Relaxed crystal structures

PbCoO(PO4) (C2/c), relaxed in r2SCAN+U:
{"group": "C2/c", "cell": {"a": 6.771, "b": 9.103, "c": 6.838, "beta": 111.96}, "sites": [["Pb", "4e", 0, 0.8303, 0.25], ["Co", "4b", 0, 0.5, 0], ["P", "4e", 0, 0.1855, 0.25], ["O", "4e", 0, 0.5619, 0.25], ["O", "8f", 0.1713, 0.0879, 0.4091], ["O", "8f", 0.0987, 0.285, 0.1248]]}

Co2O(PO4) (P-1), relaxed in r2SCAN+U:
{"group": "P-1", "cell": {"a": 5.218, "b": 5.298, "c": 6.756, "alpha": 105.37, "beta": 107, "gamma": 98.96}, "sites": [["Co", "2i", 0.2338, 0.8615, 0.2718], ["Co", "1e", 0.5, 0.5, 0], ["Co", "1h", 0.5, 0.5, 0.5], ["P", "2i", 0.8212, 0.126, 0.2442], ["O", "2i", 0.3998, 0.5673, 0.248], ["O", "2i", 0.1233, 0.2302, 0.4002], ["O", "2i", 0.8099, 0.8243, 0.1349], ["O", "2i", 0.7478, 0.2665, 0.0714], ["O", "2i", 0.6228, 0.1499, 0.3764]]}

Co3O3(PO4) (R3m), relaxed in r2SCAN+U:
{"group": "R3m", "cell": {"a": 7.869, "c": 6.85}, "sites": [["Co", "9b", 0.7979, 0.2021, 0.735], ["P", "3a", 0, 0, 0.0035], ["O", "9b", 0.543, 0.457, 0.8566], ["O", "9b", 0.8925, 0.1075, 0.946], ["O", "3a", 0, 0, 0.2363]]}
